Relaxed structures from a DFT study of interstitial H near the interface of amorphous Al2O3 on amorphous InGa3Zn2O8

They can include metastable forms and reference structures, such as a clean host or a free molecule. Learned potentials proposed many of the starting structures, and made any amorphous part.

A periodic cell (Al104Ga60HIn20O316Zn40, charge -1), relaxed in HSE06:
541
Lattice="11 11 0 -11 11 0 0 0 25.3497" pbc="T T T"
Ga -2.669 3.914 0.22
O -3.182 9.37 0.214
O 7.894 9.382 0.211
O 0.186 9.904 0.212
Ga -2.619 14.944 0.226
O 0.282 20.89 0.274
In 2.517 3.852 0.36
In 2.52 14.916 0.402
Zn 3.521 11.701 0.648
O -5.425 7.198 0.67
Zn -3.529 11.306 0.682
Zn -7.414 11.694 0.676
Zn 7.603 11.313 0.794
O 5.845 7.168 0.878
Ga -1.476 9.074 0.924
Ga -5.454 16.213 0.919
Ga 5.541 16.249 0.94
O 3.683 5.451 0.993
Ga 3.152 7.237 0.96
Ga 3.439 18.338 0.979
Ga -1.415 20.079 0.956
O -2.147 5.495 1.145
O 1.341 7.69 1.137
O 3.684 16.468 1.129
In -0.136 6.155 1.204
O -5.247 14.164 1.169
O 5.793 14.206 1.2
O -2.045 16.482 1.174
O 1.515 18.714 1.185
In -0.022 17.189 1.261
O -2.023 2.868 1.599
O 3.119 10.071 1.569
O -2.019 13.853 1.594
O 0.315 0.97 1.737
Zn -0.062 2.859 1.698
O -7.723 10.135 1.743
O 0.307 11.958 1.713
O -8.056 13.313 1.688
O 2.956 13.324 1.661
Zn -0.063 13.868 1.668
Zn 1.293 9.845 1.846
Zn -9.567 9.706 1.894
O -2.049 10.547 2.135
O 8.989 10.497 2.193
O -4.746 11.381 2.201
O -1.151 7.807 2.345
O 6.412 11.427 2.317
O 0.646 4.514 2.391
O 0.752 15.475 2.355
O -1.112 18.792 2.351
O 3.8 7.691 2.615
Ga -4.972 13.131 2.621
Ga 6.126 13.17 2.642
O -7.074 7.836 2.745
O -4.994 5.559 2.765
Zn -2.733 6.44 2.792
O -5.009 16.456 2.751
Zn -2.698 17.429 2.805
Ga 5.597 7.309 2.958
O -3.774 8.05 3.065
H 5.328 9.534 3.085
Ga -0.759 11.4 3.148
O 7.256 8.001 3.203
Ga 3.821 9.811 3.225
Ga 10.272 11.381 3.178
Zn -2.224 3.723 3.285
Ga -5.395 7.328 3.312
Zn -2.308 14.689 3.27
Ga -7.146 9.913 3.452
In -3.721 10.046 3.474
Ga -8.17 13.063 3.484
Ga 2.905 13.059 3.453
O 0.365 9.884 3.607
In 7.289 9.999 3.645
O 0.396 20.85 3.61
O 1.015 6.788 3.948
O -3.72 13.465 3.935
O -6.345 13.582 3.876
O 4.707 13.61 3.864
Zn 4.793 15.642 3.902
O 0.945 17.743 3.914
Ga -0.255 8.101 3.954
O 2.988 11.352 3.998
O 7.315 13.567 3.991
Zn -6.181 15.652 3.978
Ga -0.289 19.101 3.991
Ga 1.251 4.872 4.097
O -8.118 11.389 4.138
Ga 1.287 15.827 4.084
O -0.953 1.94 4.21
O -2.255 5.301 4.309
Zn 2.909 7.128 4.322
O -0.99 12.878 4.267
O -2.279 16.24 4.319
Zn 2.8 18.165 4.294
O -5.579 9.792 4.389
O 1.728 2.968 4.595
O 1.817 13.952 4.588
O 3.115 16.242 4.65
O 3.096 5.168 4.682
O 5.008 7.24 4.933
O 3.077 9.005 4.873
O -2.354 10.706 4.936
O -8.023 8.941 5.01
O 8.779 10.793 4.975
O -5.845 7.253 5.137
Zn -9.376 10.359 5.122
Zn 1.707 10.394 5.05
Ga -2.685 12.55 5.209
Ga 8.391 12.627 5.213
O 6.088 9.877 5.344
O -0.919 8.077 5.642
Ga -5.5 13.489 5.571
Ga 5.557 13.572 5.569
O 5.943 15.37 5.604
O -5.064 15.289 5.661
O -0.942 19.085 5.678
O 0.566 15.712 5.825
Zn -0.203 2.935 5.857
O 0.573 4.754 5.861
Ga 4.631 8.875 5.94
Zn -0.289 13.942 5.882
Ga -6.369 8.877 5.959
O -4.341 12.181 6.12
In -3.125 5.018 6.219
In -3.158 16.011 6.228
O 6.778 12.391 6.254
Zn 4.89 6.03 6.389
Zn 4.848 16.914 6.426
O -2.131 2.967 6.477
In 2.501 3.921 6.513
O -2.221 13.866 6.497
In 2.48 14.871 6.527
Zn -0.196 6.393 6.607
Zn -0.197 17.371 6.598
In -1.881 9.586 6.699
O -10.303 10.313 6.75
O 0.748 10.353 6.676
O -6.935 13.46 6.747
O 4.11 13.465 6.734
In 9.193 9.675 6.769
O -6.436 10.46 6.992
Ga 6.261 10.758 7.047
O 4.403 10.512 7.096
O -3.889 9.192 7.22
Ga -4.666 10.839 7.385
O 0.977 13.497 7.444
O 1.025 2.519 7.472
O -1.786 5.845 7.486
O 1.396 7.128 7.48
O -1.74 16.712 7.467
O 1.377 18.087 7.508
O -4.616 17.112 7.621
O 3.731 5.146 7.705
O -4.645 6.036 7.659
O 4.322 8.053 7.698
O 7.325 9.372 7.694
Zn 1.674 11.672 7.691
O 3.667 16.104 7.723
O -6.733 8.059 7.763
Ga 0.925 8.825 7.779
Zn -9.448 11.664 7.786
Ga 0.932 19.781 7.837
O 9.2 11.425 8.041
O -2.132 11.27 8.08
Ga 4.523 12.858 8.43
In 8.03 13.148 8.406
O -0.829 8.914 8.47
Ga -6.529 12.944 8.456
In -2.939 13.24 8.475
O -0.8 19.907 8.536
Zn 2.944 6.742 8.689
Ga -7.09 9.79 8.666
Ga 3.912 9.752 8.725
O 6.151 12.031 8.673
O -4.851 12.181 8.707
Zn 2.946 17.717 8.697
In -4.785 7.827 8.782
In 6.264 7.879 8.836
O -7.805 11.739 8.904
Ga 5.492 15.816 8.917
Ga -5.543 15.881 8.868
O -3.834 3.96 8.965
O -8.88 9.479 9.006
O 2.105 9.496 8.97
O 3.118 11.849 8.967
O -3.867 15.032 8.976
Ga 0.393 2.755 9.235
Zn -2.145 5.075 9.198
Ga 0.387 13.739 9.221
Zn -2.185 16.179 9.245
O -1.34 3.204 9.511
O -1.341 14.233 9.527
O -5.481 9.705 9.63
O -6.485 14.334 9.641
O 4.556 14.279 9.625
O 0.351 0.91 9.788
O 1.645 3.973 9.848
O 5.375 9.563 9.843
Ga -1.385 10.941 9.783
Ga 9.689 10.956 9.782
O 0.245 11.901 9.751
O 1.653 14.94 9.83
O -6.091 6.283 9.941
O 4.887 6.33 9.932
Ga -1.459 7.915 9.887
Ga -1.433 18.915 9.942
O -3.184 7.355 9.987
O -3.123 18.209 9.98
O -0.878 6.244 10.315
O -0.786 17.259 10.329
Zn -8.995 11.06 10.401
Zn 1.906 11.058 10.362
Zn 6.306 11.183 10.51
O 8.254 11.967 10.537
Zn -4.682 11.249 10.574
O -2.766 12.01 10.568
O 2.189 6.921 10.664
O 2.28 17.91 10.704
Ga 3.123 3.37 10.832
Ga 3.142 14.313 10.789
O -1.192 9.473 10.99
O -1.18 20.484 11.013
In 0.779 5.429 11.162
In 0.847 16.409 11.173
O -7.962 9.829 11.418
O 2.921 9.844 11.402
In -1.865 2.576 11.628
O -8.496 12.796 11.582
O 2.481 12.779 11.576
Zn -3.191 6.319 11.721
Ga 4.427 6.402 11.728
In -1.832 13.587 11.659
Ga 4.38 17.381 11.722
Zn -3.159 17.303 11.774
Ga 2.207 8.299 11.932
O -0.024 3.543 11.968
O 3.587 4.693 12.041
O 5.359 12.013 12.045
O 0.003 14.546 11.985
O 3.559 15.653 12.02
Ga 2.245 19.315 11.959
O -2.784 4.459 12.133
O -5.642 12.039 12.077
O -2.762 15.451 12.16
O -4.956 6.919 12.384
O 6.076 6.92 12.401
Zn 3.693 11.195 12.523
Zn -7.285 11.195 12.594
O -0.681 1.118 12.844
Ga 1.102 1.576 12.827
Ga -1.153 9.082 12.843
Ga 1.108 12.576 12.839
O -0.678 12.117 12.853
Ga -1.133 20.097 12.852
O 3.513 7.478 12.996
O -2.515 7.835 12.97
O 0.626 8.31 13.004
O 3.508 18.46 13.034
O -2.493 18.843 12.974
O 0.654 19.326 13.012
O 0.626 5.64 13.277
O 0.657 16.645 13.287
Ga -4.783 12.873 13.425
Ga 6.2 12.855 13.396
Ga -4.282 8.232 13.527
Ga 6.742 8.245 13.536
O -9.013 11.103 13.551
O 1.995 11.11 13.556
O -2.944 13.119 13.63
O 8.043 13.114 13.606
Al 0.05 4.051 13.676
O -4.979 14.679 13.695
O 6.004 14.665 13.675
Al 0.073 15.061 13.693
Al -3.168 4.085 13.819
Zn 4.151 4.17 13.773
O -4.44 10.026 13.788
O 6.584 10.034 13.792
Al -3.149 15.084 13.845
Zn 4.133 15.158 13.762
O 1.29 2.877 14.085
O 1.3 13.875 14.097
Al 0.714 7.043 14.28
Al 0.732 18.051 14.285
O -1.273 10.02 14.427
O 9.732 10.031 14.43
O -1.446 4.032 14.6
Ga -1.53 11.945 14.589
Ga 9.46 11.956 14.577
O -1.427 15.042 14.611
O -3.485 5.599 14.789
Al 3.76 7.497 14.829
O -3.472 16.604 14.802
Al -7.239 7.495 14.861
O 4.237 5.713 15.04
O 4.228 16.7 15.042
O -5.207 7.607 15.1
O 5.803 7.615 15.099
O -7.613 9.307 15.109
O 3.394 9.297 15.101
O -5.464 12.361 15.122
O 5.538 12.36 15.113
Al -8.968 10.487 15.176
Al 2.044 10.484 15.165
O 2.111 6.776 15.263
O -0.651 7.277 15.332
Al -4.504 10.838 15.319
Al 6.5 10.846 15.318
O 2.108 17.779 15.293
O -0.645 18.284 15.325
O 3.329 3.438 15.498
O 3.326 14.428 15.507
Al -5.096 5.784 15.627
Al -5.09 16.794 15.634
Al -2.215 6.494 15.734
Al -2.201 17.496 15.746
O -0.438 1.91 15.896
Al 1.469 2.524 15.854
Al 2.587 5.126 15.895
Al -1.016 8.994 15.934
O -2.91 11.373 15.905
O 8.093 11.378 15.909
O -0.429 12.906 15.902
Al 1.484 13.517 15.861
Al 2.588 16.119 15.9
Al -1.017 20 15.924
O 0.711 9.659 16.038
O 0.892 4.285 16.144
O -2.698 8.218 16.095
O -8.682 11.978 16.057
O 2.33 11.966 16.065
O 0.89 15.28 16.149
O -2.687 19.222 16.101
O 0.698 20.666 16.055
Al -6.174 13.704 16.169
Al 4.829 13.695 16.164
Al -1.124 3.573 16.397
Al -1.107 14.575 16.404
O -5.227 9.802 16.522
O 5.779 9.808 16.521
O -5.132 15.127 16.489
O 5.866 15.121 16.48
Al -4.371 8.213 16.735
Al 6.636 8.22 16.736
Al -6.894 9.369 16.747
Al 4.114 9.36 16.733
O -1.954 5.182 16.929
O -1.945 16.184 16.941
O -2.836 2.87 16.954
O -6.9 7.655 17.004
O 4.114 7.652 17.017
O -2.827 13.875 16.951
O -4.251 6.372 17.171
O -4.242 17.379 17.176
Al -3.614 4.416 17.359
Al -3.608 15.417 17.365
Al -2.941 12.214 17.47
Al 8.059 12.211 17.477
O 2.717 5.318 17.636
O -8.062 10.209 17.637
O 2.96 10.197 17.642
O 2.717 16.311 17.639
O 4.405 12.944 17.664
O -6.61 12.951 17.661
O 1.624 2.536 17.819
Al 1.207 9.62 17.767
O 1.636 13.53 17.82
Al 1.19 20.626 17.79
Al -8.241 12.035 17.926
Al 2.775 12.026 17.924
O -0.725 9.111 18.093
O -0.722 20.116 18.136
O -0.618 3.463 18.22
Al 1.253 4.352 18.224
Al 2.957 6.989 18.163
O 1.489 7.959 18.231
O -0.605 14.464 18.229
Al 1.253 15.35 18.232
Al 2.947 17.986 18.155
O 1.487 18.961 18.239
O -4.372 11.624 18.321
O 6.633 11.615 18.336
O -4.08 8.531 18.464
O 6.93 8.541 18.463
O -1.539 11.818 18.471
O 9.446 11.812 18.496
Al 0.01 1.81 18.562
O 0.197 5.74 18.57
O -10.03 11.208 18.607
O 0.984 11.193 18.598
Al 0.024 12.806 18.556
O 0.202 16.744 18.579
Al -3.665 6.831 18.93
Al -0.162 7.436 18.946
Al -3.665 17.838 18.932
Al -1.446 5.06 18.956
Al -1.441 16.065 18.963
Al -0.164 18.441 18.96
O -3.41 4.783 19.079
O -1.922 6.866 19.087
O -3.407 15.783 19.087
O -1.923 17.867 19.094
Al -5.776 12.552 19.203
Al 5.234 12.555 19.212
Al -1.44 10.251 19.323
Al -4.538 10.062 19.383
Al 6.471 10.066 19.383
Al 9.54 10.246 19.36
O -6.205 9.364 19.621
O 4.829 9.351 19.68
O -7.506 11.931 19.663
O 3.503 11.929 19.668
O 3.542 6.822 19.798
O 3.556 17.814 19.781
O 1.943 4.264 20.038
O 1.944 15.264 20.037
O -4.952 6.441 20.091
O 6.044 6.447 20.089
O -4.968 13.92 20.128
O 6.056 13.907 20.134
O -2.939 10.094 20.197
O 8.041 10.058 20.24
O 0.541 1.892 20.276
O 0.563 12.88 20.268
Al 1.084 11.132 20.475
Al -9.947 11.151 20.492
Al -4.774 15.707 20.521
Al 6.226 15.698 20.516
Al -6.013 7.84 20.616
O -8.831 9.744 20.585
O 2.216 9.733 20.607
O -5.185 11.465 20.608
O 5.807 11.465 20.629
O -1.138 4.696 20.678
O 0.28 7.491 20.663
Al 4.993 7.831 20.664
Al -7.154 10.459 20.664
Al 3.888 10.48 20.689
O -1.135 15.709 20.688
O 0.273 18.493 20.678
Al 3.005 5.492 20.8
O -0.466 10.308 20.755
Al 3.019 16.487 20.79
O -0.49 21.328 20.793
Al 1.377 3.061 21.219
Al 1.395 14.05 21.216
O 4.445 4.623 21.4
O 4.442 15.584 21.369
Al 0.12 5.828 21.523
Al 1.818 8.135 21.534
Al -4.345 12.82 21.464
Al 6.648 12.82 21.492
Al 0.144 16.821 21.533
Al 1.807 19.149 21.529
O -4.667 8.623 21.553
O 6.33 8.557 21.662
O 1.875 6.239 21.924
O -7.327 8.237 21.866
O 3.681 8.168 21.922
Al -3.31 9.596 21.857
Al 7.685 9.554 21.908
O 1.902 17.257 21.914
O -3.741 4.869 22.024
O 8.322 13.33 21.999
O -2.679 13.366 21.96
O -3.746 15.899 22.034
Al -2.062 15.229 22.143
Al -2.052 4.217 22.151
O 2.766 13.438 22.228
O -8.249 13.454 22.227
O -9.914 11.385 22.288
O 1.094 11.372 22.265
O 0.485 3.983 22.397
O 0.525 14.996 22.391
O 4.007 10.923 22.503
O -7.01 10.951 22.461
Al -0.303 10.174 22.568
Al -6.792 14.373 22.632
Al 4.206 14.381 22.65
Al -0.296 21.171 22.604
O -1.156 6.045 22.744
O -1.84 9.068 22.692
O -1.817 20.053 22.724
O -3.816 11.112 22.823
O -5.301 13.442 22.826
O -1.111 17.036 22.777
O 7.173 11.074 22.875
O 5.693 13.446 22.853
O 0.86 8.809 23.016
Al -8.445 11.834 23.034
Al 2.557 11.821 23.024
O 0.89 19.814 23.039
Al -4.377 5.766 23.421
O -5.944 6.398 23.378
Al -2.494 12.373 23.441
Al -1.718 7.482 23.508
Al -6.732 7.916 23.463
Al 4.267 7.909 23.533
Al -5.549 10.815 23.488
Al 8.497 12.328 23.48
Al -4.345 16.78 23.458
O 5.087 6.405 23.586
Al 5.453 10.787 23.569
Al -1.655 18.476 23.554
O -0.992 11.497 23.823
O -1.694 3.792 23.949
O 10.016 11.472 23.883
O -1.689 14.785 23.928
O -3.384 7.122 23.995
O -3.327 18.116 24.027
Al 0.07 3.953 24.068
O -5.557 9.152 24.099
Al 0.077 14.99 24.057
O 5.437 9.128 24.213
O -6.905 14.441 24.389
O 4.089 14.479 24.41
O 2.879 7.992 24.624
O 2.951 19.022 24.628
O -8.848 11.576 24.693
O 2.098 11.589 24.666
Al -5.237 13.576 24.749
O -4.332 4.591 24.808
Al 1.034 8.392 24.759
Al 5.745 13.583 24.776
O -4.29 15.57 24.819
Al 1.121 19.385 24.786
O -5.824 11.844 24.892
O 5.146 11.862 24.931
O -3.427 12.902 24.851
O 7.569 12.898 24.885
O 0.942 5.134 25.023
O -0.748 7.703 24.969
Al -4.378 8.201 25.027
O 0.963 16.159 25.017
O -0.656 18.699 25.004
O 0.557 2.59 25.077
Al 6.691 8.19 25.083
O 0.513 13.611 25.069
Al 0.435 0.745 25.228
Al 0.384 11.773 25.171
